LuGeTe3 (P-31m)

This crystal was modelled from ScSiTe3 (P-31m; itself a constructed crystal) by replacing Si by Ge, then replacing Sc by Lu.

Structure relaxed by rVV10 in our DFT code. Also run on that structure: rVV10+SOC (VASP). Relaxed separately: the hybrid HSE06+D3(BJ) (our DFT code).

Computing times, on virtual CPUs of a shared AMD EPYC server
Method | k-points | One run
rVV10 (our DFT code) | 6×6×5 | 97 s on 1 CPU
rVV10+SOC (VASP) | 6×6×5 | not given
r2SCAN+D3(BJ) (our DFT code) | 6×6×5 | 83 s on 2 CPUs
LMBJ (VASP) | 6×6×5 | not given
ωB97X (VASP) | 3×3×3 | not given
HSE06+D3(BJ) (our DFT code) | 6×6×5 | 1.8 min on 16 CPUs
One run is the wall time to compute the 10-atom cell from scratch, at fixed geometry with those k-points, plus any analysis of its bands, orbitals and charges, which differs between methods.

HSE06+D3(BJ) (our DFT code): In tests on layered crystals, this functional made a layer's own lattice about 1% too small, and put the layers about 3% too close. The geometry comes from the rVV10 functional, which tends to make lattice constants too large, by up to about 3%.

The crystal is trigonal (P-31m). Its primitive cell in extended XYZ format, in Å:
10
Lattice="7.318 0 0 -3.659 6.3376 0 0 0 7.2088" pbc="T T T"
Ge 0 0 1.231
Ge 0 0 5.978
Lu 0 4.225 0
Lu 3.659 2.113 0
Te 2.546 0 1.951
Te 4.772 0 5.258
Te -1.273 2.205 1.951
Te -2.386 4.133 5.258
Te 2.386 4.133 1.951
Te 1.273 2.205 5.258

Lu has 6 Te at 3.08 Å.

Property | Method and value
Band gap (eV) | rVV10 gives 0.47, HSE06+D3(BJ) gives 0.95, rVV10+SOC gives 0.21
Formation energy (eV/atom) | rVV10 gives −0.655, HSE06+D3(BJ) gives −0.828
Volume per atom (Å³) | rVV10 gives 33.43, HSE06+D3(BJ) gives 30.53
Harmonic-mean electron mass (m_e) | HSE06+D3(BJ) gives 0.389
Harmonic-mean hole mass (m_e) | HSE06+D3(BJ) gives 0.28

In rVV10 the gap is indirect; the valence edge is mainly Te p. ωB97X typically makes a semiconductor's gap 4.2 eV too wide. The hybrid ωB97X in the program VASP disagrees on the band gap, giving 5.07 eV.

At 0 K, rVV10 finds no imaginary vibration at the zone centre.